Relaxed structures from a DFT study of Cl substituting for Al at the Σ5 (210)[001] symmetric tilt grain boundary in CsCl-type RuAl

They can include metastable forms and reference structures, such as a clean host or a free molecule. Learned potentials proposed many of the starting structures, and made any amorphous part.

A periodic cell (Al101ClRu102), relaxed in r2SCAN with the first 36 atoms held:
204
Lattice="8.9491 0 0 0 13.3405 0 0 0 23.1187" pbc="T T T"
Al 1.492 8.792 0.239
Al 4.475 8.792 0.239
Al 7.458 8.792 0.239
Ru 0 10.866 0.193
Ru 2.983 10.866 0.193
Ru 5.966 10.866 0.193
Al 1.492 2.019 0.323
Al 4.475 2.019 0.323
Al 7.458 2.019 0.323
Ru 0 4.009 0.529
Ru 2.983 4.009 0.529
Ru 5.966 4.009 0.529
Al 1.492 5.805 1.626
Al 4.475 5.805 1.626
Al 7.458 5.805 1.626
Al 1.492 12.457 1.63
Al 4.475 12.457 1.63
Al 7.458 12.457 1.63
Ru 0 7.885 1.984
Ru 2.983 7.885 1.984
Ru 5.966 7.885 1.984
Al 1.492 3.628 21.249
Al 4.475 3.628 21.249
Al 7.458 3.628 21.249
Ru 0 8.159 21.508
Ru 2.983 8.159 21.508
Ru 5.966 8.159 21.508
Ru 0 1.497 21.608
Ru 2.983 1.497 21.608
Ru 5.966 1.497 21.608
Al 1.492 12.789 22.153
Al 4.475 12.789 22.153
Al 7.458 12.789 22.153
Ru 1.492 6.187 22.344
Ru 4.475 6.187 22.344
Ru 7.458 6.187 22.344
Ru 0 1.163 2.046
Ru 2.983 1.163 2.046
Ru 5.966 1.163 2.046
Al 1.492 3.217 2.709
Al 4.475 3.217 2.709
Al 7.458 3.217 2.709
Al 1.492 9.851 2.742
Al 4.475 9.852 2.741
Al 7.457 9.852 2.741
Ru 0 5.162 3.464
Ru 2.983 5.162 3.464
Ru 5.966 5.162 3.464
Ru 0 11.784 3.456
Ru 2.983 11.784 3.457
Ru 5.966 11.785 3.457
Al 1.492 0.486 4.081
Al 4.475 0.487 4.081
Al 7.457 0.487 4.081
Al 1.492 7.188 4.066
Al 4.476 7.188 4.065
Al 7.457 7.188 4.065
Ru 0.001 2.483 4.695
Ru 2.982 2.483 4.695
Ru 5.966 2.483 4.694
Ru 2.985 9.152 4.727
Ru 5.966 9.152 4.727
Ru 8.948 9.152 4.727
Al 1.492 4.451 5.447
Al 4.476 4.45 5.447
Al 7.456 4.451 5.447
Al 1.492 11.085 5.514
Al 4.475 11.085 5.515
Al 7.458 11.085 5.515
Ru 2.986 6.487 6.064
Ru 5.966 6.487 6.068
Ru 8.945 6.487 6.064
Ru 0 13.111 6.051
Ru 2.984 13.111 6.051
Ru 5.967 13.113 6.054
Al 1.492 1.802 6.677
Al 4.476 1.805 6.672
Al 7.456 1.805 6.672
Al 1.491 8.469 6.706
Al 4.477 8.469 6.714
Al 7.454 8.469 6.715
Ru 2.984 3.781 7.429
Ru 5.966 3.781 7.433
Ru 8.948 3.78 7.429
Ru 0.001 10.368 7.549
Ru 2.982 10.368 7.549
Ru 5.966 10.372 7.545
Al 1.491 5.795 7.981
Al 4.475 5.794 7.999
Al 7.458 5.794 7.999
Al 1.492 12.456 8.005
Al 4.478 12.452 8.009
Al 7.455 12.452 8.009
Ru 2.994 1.128 8.666
Ru 5.966 1.135 8.676
Ru 8.939 1.128 8.666
Ru 0.004 7.76 8.82
Ru 2.978 7.76 8.82
Ru 5.965 7.759 8.831
Al 1.492 3.04 9.426
Al 4.476 3.055 9.434
Al 7.457 3.056 9.434
Al 1.491 9.678 9.706
Al 4.474 9.677 9.697
Al 7.459 9.677 9.697
Ru 0.023 5.142 9.976
Ru 2.962 5.142 9.975
Ru 5.967 5.149 9.986
Ru -0.001 11.808 10.017
Ru 2.984 11.808 10.017
Ru 5.966 11.807 10.023
Al 1.492 0.498 10.509
Al 4.49 0.505 10.546
Al 7.443 0.505 10.546
Ru 1.492 7.108 10.812
Ru 4.447 7.105 10.809
Ru 7.483 7.105 10.808
Ru 2.993 2.351 11.569
Ru 8.939 2.352 11.57
Ru 5.966 2.429 11.66
Al 4.432 4.476 11.816
Al 7.501 4.476 11.816
Al 1.492 4.409 11.887
Al 4.473 11.341 11.874
Al 7.459 11.341 11.874
Al 1.492 11.352 11.878
Ru 0 9.37 12.078
Ru 2.983 9.37 12.078
Ru 5.966 9.351 12.061
Al 1.491 0.876 13.096
Al 4.471 0.921 13.157
Al 7.46 0.921 13.156
Al 1.492 7.616 13.186
Al 4.473 7.587 13.18
Al 7.46 7.586 13.179
Ru 5.966 5.49 13.507
Ru 3.003 5.587 13.514
Ru 8.93 5.586 13.515
Ru 2.989 12.212 13.616
Ru 5.966 12.206 13.597
Ru 8.942 12.212 13.616
Al 4.542 3.525 14.299
Al 7.391 3.524 14.299
Al 1.491 10.171 14.273
Al 4.482 10.165 14.268
Al 7.45 10.165 14.268
Cl 1.492 3.328 14.703
Ru 5.965 1.54 15.015
Ru 0.015 1.574 15.001
Ru 2.967 1.574 15.001
Ru 2.992 8.239 15.03
Ru 5.966 8.211 15.022
Ru 8.94 8.239 15.029
Al 4.483 6.178 15.603
Al 7.45 6.178 15.603
Al 1.492 6.253 15.601
Al 1.491 12.861 15.662
Al 4.481 12.855 15.659
Al 7.451 12.856 15.658
Ru 0.028 4.204 16.219
Ru 2.956 4.204 16.219
Ru 5.966 4.205 16.297
Ru 0.001 10.872 16.276
Ru 2.982 10.872 16.276
Ru 5.966 10.867 16.27
Al 1.492 8.889 17.02
Al 4.475 8.895 17.019
Al 7.458 8.895 17.019
Al 4.477 2.247 17.076
Al 7.455 2.247 17.075
Al 1.492 2.192 17.213
Ru 2.991 0.212 17.646
Ru 5.966 0.22 17.644
Ru 8.94 0.212 17.646
Ru 2.99 6.829 17.607
Ru 8.943 6.829 17.607
Ru 5.966 6.854 17.609
Al 1.492 4.857 18.272
Al 4.485 4.862 18.276
Al 7.448 4.862 18.276
Al 1.491 11.53 18.267
Al 4.479 11.529 18.266
Al 7.453 11.529 18.266
Ru -0.001 9.55 19.002
Ru 2.984 9.55 19.001
Ru 5.966 9.552 19.005
Ru 5.967 2.948 19.108
Ru 2.994 2.953 19.114
Ru 8.939 2.953 19.114
Al 1.492 7.524 19.52
Al 4.473 7.526 19.525
Al 7.459 7.526 19.525
Al 1.492 0.854 19.617
Al 4.478 0.863 19.604
Al 7.454 0.863 19.604
Ru 2.985 12.173 20.288
Ru 5.966 12.175 20.289
Ru 8.948 12.173 20.288
Ru 0 5.557 20.364
Ru 2.983 5.557 20.364
Ru 5.966 5.56 20.366
Al 1.492 10.258 21.023
Al 4.474 10.258 21.026
Al 7.458 10.258 21.026

A periodic cell (Al101ClRu102), relaxed in r2SCAN with the first 36 atoms held:
204
Lattice="8.9491 0 0 0 13.3405 0 0 0 23.1187" pbc="T T T"
Al 1.492 8.792 0.239
Al 4.475 8.792 0.239
Al 7.458 8.792 0.239
Ru 0 10.866 0.193
Ru 2.983 10.866 0.193
Ru 5.966 10.866 0.193
Al 1.492 2.019 0.323
Al 4.475 2.019 0.323
Al 7.458 2.019 0.323
Ru 0 4.009 0.529
Ru 2.983 4.009 0.529
Ru 5.966 4.009 0.529
Al 1.492 5.805 1.626
Al 4.475 5.805 1.626
Al 7.458 5.805 1.626
Al 1.492 12.457 1.63
Al 4.475 12.457 1.63
Al 7.458 12.457 1.63
Ru 0 7.885 1.984
Ru 2.983 7.885 1.984
Ru 5.966 7.885 1.984
Al 1.492 3.628 21.249
Al 4.475 3.628 21.249
Al 7.458 3.628 21.249
Ru 0 8.159 21.508
Ru 2.983 8.159 21.508
Ru 5.966 8.159 21.508
Ru 0 1.497 21.608
Ru 2.983 1.497 21.608
Ru 5.966 1.497 21.608
Al 1.492 12.789 22.153
Al 4.475 12.789 22.153
Al 7.458 12.789 22.153
Ru 1.492 6.187 22.344
Ru 4.475 6.187 22.344
Ru 7.458 6.187 22.344
Ru 5.966 1.165 2.046
Ru 0 1.171 2.052
Ru 2.984 1.171 2.052
Al 1.492 3.22 2.714
Al 4.482 3.222 2.708
Al 7.45 3.222 2.707
Al 1.492 9.861 2.739
Al 4.474 9.863 2.734
Al 7.458 9.863 2.735
Ru 0 5.17 3.458
Ru 2.984 5.17 3.458
Ru 5.967 5.176 3.457
Ru 0 11.799 3.462
Ru 2.984 11.799 3.462
Ru 5.966 11.798 3.461
Al 1.492 0.49 4.083
Al 4.478 0.49 4.091
Al 7.455 0.49 4.091
Al 1.492 7.203 4.065
Al 4.472 7.206 4.056
Al 7.46 7.206 4.056
Ru 2.999 2.498 4.698
Ru 5.966 2.486 4.703
Ru 8.934 2.498 4.697
Ru 2.987 9.172 4.721
Ru 5.966 9.173 4.721
Ru 8.946 9.172 4.722
Al 1.492 4.472 5.427
Al 4.494 4.472 5.427
Al 7.439 4.471 5.427
Al 1.492 11.114 5.516
Al 4.48 11.11 5.519
Al 7.453 11.11 5.519
Ru 5.966 6.523 6.048
Ru 2.995 6.499 6.054
Ru 8.938 6.499 6.053
Ru 2.992 13.13 6.082
Ru 5.967 13.137 6.082
Ru 8.94 13.13 6.082
Al 1.492 1.756 6.563
Al 4.483 1.82 6.704
Al 7.449 1.821 6.704
Al 1.492 8.499 6.683
Al 4.48 8.502 6.707
Al 7.452 8.502 6.707
Ru 5.966 3.805 7.422
Ru 0.013 3.811 7.461
Ru 2.971 3.811 7.461
Ru 0.003 10.406 7.549
Ru 2.979 10.407 7.548
Ru 5.966 10.408 7.554
Al 4.5 5.841 7.965
Al 7.433 5.841 7.965
Al 1.492 5.908 7.957
Al 1.492 12.482 8.041
Al 4.478 12.476 8.042
Al 7.454 12.475 8.042
Ru 5.966 1.153 8.745
Ru 0.017 1.206 8.77
Ru 2.966 1.206 8.77
Ru 0 7.817 8.801
Ru 2.982 7.818 8.803
Ru 5.966 7.81 8.85
Cl 1.491 2.972 8.965
Al 4.548 3.104 9.495
Al 7.384 3.104 9.494
Al 1.491 9.739 9.69
Al 4.469 9.741 9.688
Al 7.463 9.741 9.687
Ru 3.004 5.212 9.927
Ru 8.929 5.211 9.926
Ru 5.967 5.216 9.976
Ru 2.985 11.877 10.056
Ru 5.966 11.854 10.065
Ru 8.947 11.877 10.056
Al 4.476 0.569 10.634
Al 7.458 0.569 10.634
Al 1.492 0.563 10.697
Ru 1.489 7.153 10.783
Ru 4.399 7.158 10.795
Ru 7.535 7.159 10.795
Ru 5.966 2.482 11.788
Al 1.492 4.506 11.761
Al 4.463 4.554 11.802
Al 7.47 4.554 11.802
Al 1.492 11.329 11.89
Al 4.473 11.326 11.893
Al 7.459 11.326 11.893
Ru 3.007 2.472 11.955
Ru 8.925 2.472 11.955
Ru 0.004 9.342 12.09
Ru 2.979 9.341 12.088
Ru 5.966 9.331 12.079
Al 4.494 0.856 13.237
Al 7.438 0.856 13.237
Al 1.492 7.538 13.185
Al 4.477 7.533 13.19
Al 7.456 7.533 13.19
Al 1.491 0.86 13.262
Ru 0.005 5.462 13.536
Ru 2.979 5.462 13.537
Ru 5.966 5.447 13.551
Ru 5.966 12.148 13.636
Ru 2.984 12.164 13.63
Ru 8.948 12.164 13.63
Al 1.492 3.449 14.256
Al 4.46 3.455 14.264
Al 7.474 3.455 14.265
Al 1.492 10.116 14.283
Al 4.471 10.109 14.279
Al 7.462 10.109 14.28
Ru 0.001 8.166 15.029
Ru 2.983 8.166 15.029
Ru 5.966 8.166 15.028
Ru 2.993 1.527 15.066
Ru 5.966 1.532 15.068
Ru 8.939 1.526 15.066
Al 1.492 6.128 15.609
Al 4.473 6.126 15.612
Al 7.46 6.126 15.612
Al 1.492 12.834 15.682
Al 4.474 12.83 15.679
Al 7.458 12.829 15.679
Ru 0.004 4.16 16.271
Ru 2.98 4.16 16.271
Ru 5.967 4.154 16.266
Ru 0.001 10.837 16.276
Ru 2.983 10.837 16.276
Ru 5.966 10.835 16.276
Al 1.492 8.87 17.015
Al 4.475 8.869 17.014
Al 7.458 8.869 17.015
Al 1.492 2.222 17.096
Al 4.471 2.227 17.105
Al 7.461 2.227 17.105
Ru 0.001 6.822 17.61
Ru 2.983 6.823 17.61
Ru 5.967 6.823 17.61
Ru 0 0.196 17.657
Ru 2.983 0.196 17.657
Ru 5.966 0.197 17.653
Al 1.492 4.837 18.256
Al 4.477 4.836 18.253
Al 7.457 4.836 18.253
Al 1.492 11.51 18.269
Al 4.475 11.51 18.268
Al 7.458 11.51 18.268
Ru 0 9.535 19.002
Ru 2.984 9.535 19.002
Ru 5.966 9.534 19.003
Ru 0.002 2.941 19.119
Ru 2.983 2.941 19.118
Ru 5.967 2.94 19.118
Al 1.492 7.511 19.526
Al 4.475 7.51 19.526
Al 7.458 7.51 19.526
Al 1.492 0.855 19.607
Al 4.475 0.855 19.607
Al 7.457 0.855 19.607
Ru 0.001 12.167 20.291
Ru 2.983 12.167 20.291
Ru 5.966 12.168 20.29
Ru 5.966 5.55 20.362
Ru 0 5.55 20.362
Ru 2.984 5.55 20.362
Al 1.492 10.254 21.024
Al 4.475 10.254 21.024
Al 7.458 10.254 21.024

A periodic cell (Al101ClRu102), relaxed in r2SCAN with the first 36 atoms held:
204
Lattice="8.9491 0 0 0 13.3405 0 0 0 23.1187" pbc="T T T"
Al 1.492 8.792 0.239
Al 4.475 8.792 0.239
Al 7.458 8.792 0.239
Ru 0 10.866 0.193
Ru 2.983 10.866 0.193
Ru 5.966 10.866 0.193
Al 1.492 2.019 0.323
Al 4.475 2.019 0.323
Al 7.458 2.019 0.323
Ru 0 4.009 0.529
Ru 2.983 4.009 0.529
Ru 5.966 4.009 0.529
Al 1.492 5.805 1.626
Al 4.475 5.805 1.626
Al 7.458 5.805 1.626
Al 1.492 12.457 1.63
Al 4.475 12.457 1.63
Al 7.458 12.457 1.63
Ru 0 7.885 1.984
Ru 2.983 7.885 1.984
Ru 5.966 7.885 1.984
Al 1.492 3.628 21.249
Al 4.475 3.628 21.249
Al 7.458 3.628 21.249
Ru 0 8.159 21.508
Ru 2.983 8.159 21.508
Ru 5.966 8.159 21.508
Ru 0 1.497 21.608
Ru 2.983 1.497 21.608
Ru 5.966 1.497 21.608
Al 1.492 12.789 22.153
Al 4.475 12.789 22.153
Al 7.458 12.789 22.153
Ru 1.492 6.187 22.344
Ru 4.475 6.187 22.344
Ru 7.458 6.187 22.344
Ru 5.966 1.171 2.05
Ru 0 1.171 2.051
Ru 2.983 1.171 2.051
Al 1.492 3.219 2.713
Al 4.475 3.221 2.713
Al 7.458 3.222 2.713
Al 1.492 9.862 2.737
Al 4.476 9.864 2.73
Al 7.457 9.864 2.731
Ru 5.966 11.805 3.445
Ru 0.001 5.166 3.463
Ru 2.983 5.166 3.463
Ru 5.966 5.17 3.465
Ru 0 11.806 3.451
Ru 2.984 11.806 3.451
Al 1.492 0.499 4.093
Al 4.481 0.502 4.088
Al 7.452 0.501 4.088
Al 1.492 7.207 4.053
Al 4.476 7.205 4.053
Al 7.457 7.205 4.053
Ru -0.001 2.494 4.706
Ru 2.984 2.494 4.706
Ru 5.966 2.498 4.707
Ru 2.992 9.183 4.72
Ru 5.967 9.169 4.712
Ru 8.941 9.182 4.72
Al 1.491 4.458 5.449
Al 4.478 4.458 5.452
Al 7.454 4.458 5.452
Al 1.492 11.135 5.48
Al 4.496 11.135 5.477
Al 7.437 11.135 5.476
Ru 2.994 6.496 6.039
Ru 8.937 6.497 6.039
Ru 5.966 6.506 6.053
Ru 2.998 13.146 6.067
Ru 8.935 13.146 6.067
Ru 5.966 13.158 6.079
Al 1.492 8.447 6.625
Al 1.492 1.834 6.7
Al 4.476 1.834 6.705
Al 7.456 1.834 6.705
Al 4.488 8.496 6.695
Al 7.444 8.496 6.695
Ru 2.985 3.802 7.446
Ru 8.946 3.801 7.446
Ru 5.966 3.811 7.45
Ru 0.012 10.396 7.527
Ru 2.971 10.396 7.526
Ru 5.966 10.432 7.505
Al 1.491 5.803 7.95
Al 4.472 5.825 7.977
Al 7.46 5.825 7.977
Al 4.489 12.499 8.039
Al 7.444 12.499 8.039
Al 1.492 12.632 7.974
Ru 2.994 1.193 8.748
Ru 5.966 1.186 8.738
Ru 8.939 1.193 8.748
Ru 0.019 7.763 8.764
Ru 2.962 7.763 8.764
Ru 5.966 7.774 8.807
Cl 1.492 10.139 9.263
Al 1.492 3.103 9.479
Al 4.491 3.117 9.48
Al 7.441 3.117 9.48
Al 4.546 9.72 9.636
Al 7.386 9.72 9.636
Ru 0.002 5.199 9.96
Ru 2.982 5.2 9.96
Ru 5.966 5.232 9.991
Ru 0.016 11.823 10.02
Ru 2.968 11.823 10.02
Ru 5.966 11.866 10.088
Al 1.492 0.559 10.61
Al 4.477 0.57 10.613
Al 7.456 0.57 10.612
Ru 1.489 7.194 10.753
Ru 4.394 7.243 10.785
Ru 7.535 7.242 10.785
Ru 0 2.491 11.779
Ru 2.982 2.49 11.779
Ru 5.966 2.486 11.788
Al 1.492 4.584 11.816
Al 4.468 4.571 11.816
Al 7.464 4.571 11.816
Al 1.492 11.258 11.917
Al 4.439 11.278 11.881
Al 7.494 11.278 11.881
Ru 5.967 9.288 12.099
Ru 2.989 9.256 12.191
Ru 8.944 9.256 12.191
Al 1.491 0.865 13.202
Al 4.471 0.863 13.202
Al 7.46 0.863 13.202
Al 1.492 7.468 13.214
Al 4.492 7.482 13.223
Al 7.441 7.482 13.224
Ru 2.987 5.428 13.588
Ru 5.966 5.42 13.581
Ru 8.946 5.428 13.589
Ru 0.003 12.148 13.631
Ru 2.98 12.149 13.631
Ru 5.966 12.15 13.582
Al 1.492 3.448 14.296
Al 4.475 3.445 14.3
Al 7.458 3.445 14.299
Al 1.492 10.096 14.321
Al 4.48 10.103 14.293
Al 7.453 10.103 14.294
Ru 0 1.52 15.034
Ru 2.983 1.52 15.034
Ru 5.966 1.518 15.033
Ru 2.987 8.148 15.048
Ru 8.946 8.148 15.048
Ru 5.966 8.152 15.05
Al 4.475 6.116 15.649
Al 7.458 6.116 15.649
Al 1.492 6.12 15.65
Al 1.492 12.827 15.667
Al 4.482 12.823 15.657
Al 7.451 12.823 15.657
Ru 0.002 4.146 16.293
Ru 2.983 4.146 16.293
Ru 5.967 4.147 16.294
Ru 2.987 10.836 16.283
Ru 5.966 10.833 16.275
Ru 8.946 10.837 16.283
Al 1.492 8.865 17.022
Al 4.471 8.867 17.025
Al 7.462 8.867 17.025
Al 1.492 2.212 17.092
Al 4.475 2.213 17.091
Al 7.457 2.213 17.091
Ru 2.985 0.191 17.644
Ru 5.966 0.192 17.644
Ru 8.947 0.191 17.644
Ru 0 6.819 17.628
Ru 2.984 6.819 17.628
Ru 5.967 6.82 17.628
Al 1.492 4.829 18.27
Al 4.475 4.829 18.27
Al 7.458 4.829 18.27
Al 1.492 11.511 18.268
Al 4.476 11.51 18.269
Al 7.456 11.51 18.269
Ru 0.001 9.536 19.007
Ru 2.983 9.536 19.007
Ru 5.966 9.535 19.006
Ru 0.001 2.93 19.12
Ru 2.983 2.93 19.12
Ru 5.966 2.93 19.119
Al 1.492 7.51 19.535
Al 4.475 7.511 19.535
Al 7.458 7.511 19.535
Al 1.492 0.848 19.6
Al 4.475 0.849 19.601
Al 7.457 0.849 19.601
Ru 0 12.168 20.29
Ru 2.983 12.168 20.29
Ru 5.966 12.167 20.291
Ru 0 5.546 20.369
Ru 2.984 5.546 20.369
Ru 5.967 5.548 20.368
Al 1.492 10.255 21.026
Al 4.475 10.255 21.025
Al 7.458 10.255 21.025

A slab (Al101ClRu102, net moment 3 μB), relaxed in r2SCAN with the first 36 atoms held:
204
Lattice="8.9491 0 0 0 13.3405 0 0 0 34.93" pbc="T T F"
Al 1.495 3.651 14.6
Al 4.478 3.651 14.6
Al 7.461 3.651 14.6
Ru 0.003 8.196 14.879
Ru 2.986 8.196 14.879
Ru 5.969 8.196 14.879
Ru 0.003 1.522 14.97
Ru 2.986 1.522 14.97
Ru 5.969 1.522 14.97
Al 1.495 12.817 15.51
Al 4.478 12.817 15.51
Al 7.461 12.817 15.51
Ru 1.495 6.225 15.707
Ru 4.478 6.225 15.707
Ru 7.461 6.225 15.707
Ru 0.003 10.901 16.637
Ru 2.986 10.901 16.637
Ru 5.969 10.901 16.637
Al 1.495 8.833 16.731
Al 4.478 8.833 16.731
Al 7.461 8.833 16.731
Al 1.495 2.046 16.805
Al 4.478 2.046 16.805
Al 7.461 2.046 16.805
Ru 0.003 4.036 16.999
Ru 2.986 4.036 16.999
Ru 5.969 4.036 16.999
Al 1.495 5.83 18.106
Al 4.478 5.83 18.106
Al 7.461 5.83 18.106
Al 1.495 12.474 18.094
Al 4.478 12.474 18.094
Al 7.461 12.474 18.094
Ru 0.003 7.904 18.471
Ru 2.986 7.904 18.471
Ru 5.969 7.904 18.471
Al 1.494 0.699 6.54
Al 4.478 0.699 6.54
Al 7.461 0.699 6.54
Al 1.495 7.336 6.501
Al 4.478 7.336 6.501
Al 7.461 7.336 6.501
Ru 0.003 5.449 7.019
Ru 2.986 5.449 7.019
Ru 5.969 5.449 7.019
Ru 0.003 12.149 7.021
Ru 2.986 12.149 7.021
Ru 5.969 12.149 7.021
Al 1.495 3.527 7.737
Al 4.478 3.527 7.737
Al 7.461 3.527 7.737
Al 1.495 10.203 7.707
Al 4.478 10.204 7.707
Al 7.461 10.204 7.707
Ru 0.003 1.567 8.327
Ru 2.986 1.567 8.327
Ru 5.969 1.567 8.327
Ru 0.003 8.224 8.272
Ru 2.986 8.224 8.272
Ru 5.969 8.224 8.272
Al 1.495 6.177 9.002
Al 4.478 6.177 9.002
Al 7.461 6.177 9.002
Al 1.495 12.86 9.025
Al 4.478 12.86 9.025
Al 7.461 12.86 9.025
Ru 0.003 4.186 9.704
Ru 2.986 4.186 9.704
Ru 5.969 4.186 9.704
Ru 0.003 10.868 9.675
Ru 2.986 10.868 9.675
Ru 5.969 10.868 9.675
Al 1.495 8.878 10.322
Al 4.478 8.878 10.322
Al 7.461 8.878 10.322
Al 1.495 2.233 10.421
Al 4.478 2.233 10.421
Al 7.461 2.233 10.421
Ru 0.004 0.225 11
Ru 2.986 0.225 11
Ru 5.97 0.225 11
Ru 0.004 6.862 10.974
Ru 2.987 6.862 10.974
Ru 5.97 6.862 10.974
Al 1.495 4.878 11.65
Al 4.478 4.878 11.65
Al 7.461 4.878 11.65
Al 1.495 11.549 11.64
Al 4.478 11.549 11.641
Al 7.461 11.549 11.641
Ru 0.004 9.561 12.336
Ru 2.986 9.56 12.336
Ru 5.97 9.56 12.336
Ru 0.004 2.963 12.469
Ru 2.987 2.963 12.469
Ru 5.97 2.963 12.469
Al 1.495 7.555 12.891
Al 4.478 7.555 12.891
Al 7.461 7.555 12.891
Al 1.495 0.892 12.957
Al 4.478 0.892 12.957
Al 7.461 0.892 12.957
Ru 0.003 12.207 13.645
Ru 2.986 12.207 13.645
Ru 5.969 12.207 13.645
Ru 0.003 5.592 13.73
Ru 2.987 5.592 13.73
Ru 5.97 5.592 13.73
Al 1.495 10.282 14.361
Al 4.478 10.282 14.361
Al 7.461 10.282 14.361
Ru 0.003 1.188 18.535
Ru 2.986 1.188 18.535
Ru 5.969 1.188 18.535
Al 1.495 3.239 19.201
Al 4.475 3.24 19.199
Al 7.464 3.24 19.199
Al 4.479 9.865 19.249
Al 7.46 9.865 19.249
Al 1.495 9.864 19.253
Ru 0.005 5.192 19.944
Ru 2.986 5.192 19.944
Ru 5.97 5.188 19.942
Ru 0.004 11.814 19.917
Ru 2.986 11.814 19.917
Ru 5.97 11.815 19.918
Al 1.495 0.503 20.579
Al 4.478 0.505 20.579
Al 7.461 0.505 20.579
Al 1.495 7.209 20.564
Al 4.482 7.207 20.564
Al 7.457 7.207 20.564
Ru 0.006 2.506 21.196
Ru 2.984 2.506 21.196
Ru 5.969 2.507 21.188
Ru -0.001 9.167 21.222
Ru 2.991 9.167 21.223
Ru 5.97 9.169 21.226
Al 1.495 4.487 21.919
Al 4.475 4.488 21.911
Al 7.464 4.488 21.912
Al 1.495 11.143 21.945
Al 4.478 11.144 21.944
Al 7.461 11.144 21.944
Ru 2.992 6.514 22.579
Ru 5.969 6.506 22.582
Ru 8.947 6.514 22.579
Ru 0.002 13.147 22.565
Ru 2.988 13.146 22.565
Ru 5.969 13.146 22.567
Al 1.495 1.827 23.186
Al 4.485 1.825 23.18
Al 7.454 1.825 23.18
Al 1.495 8.498 23.198
Al 4.494 8.495 23.221
Al 7.445 8.495 23.222
Ru 2.992 3.826 23.895
Ru 5.969 3.827 23.88
Ru 8.946 3.826 23.895
Ru 0.003 10.445 23.938
Ru 2.987 10.445 23.937
Ru 5.97 10.458 23.942
Al 1.494 5.825 24.501
Al 4.463 5.823 24.537
Al 7.476 5.823 24.537
Al 1.495 12.46 24.567
Al 4.476 12.454 24.571
Al 7.463 12.453 24.571
Ru 3.005 1.12 25.169
Ru 5.97 1.098 25.181
Ru 8.935 1.12 25.169
Ru 0.013 7.802 25.323
Ru 2.979 7.802 25.323
Ru 5.97 7.781 25.369
Al 1.495 3.013 25.813
Al 4.511 3.068 25.819
Al 7.428 3.068 25.819
Al 1.496 9.872 25.915
Al 4.487 9.852 25.92
Al 7.453 9.852 25.921
Ru 0.08 5.03 26.534
Ru 2.909 5.03 26.532
Ru 5.969 5.138 26.485
Ru 2.999 11.891 26.659
Ru 5.971 11.92 26.686
Ru 8.943 11.891 26.659
Al 1.496 0.528 27.103
Al 4.442 0.592 27.198
Al 7.499 0.592 27.199
Ru 1.497 7.037 27.215
Ru 4.358 7.053 27.319
Ru 7.58 7.054 27.319
Ru 5.97 2.558 27.844
Ru 0.056 2.588 27.876
Ru 2.934 2.588 27.876
Ru 5.97 9.03 27.861
Ru 0.039 9.113 27.89
Ru 2.953 9.114 27.891
Al 4.502 4.504 28.369
Al 7.437 4.504 28.369
Al 4.488 10.997 28.42
Al 7.453 10.997 28.42
Al 1.495 11.068 28.43
Cl 1.495 2.919 29.711
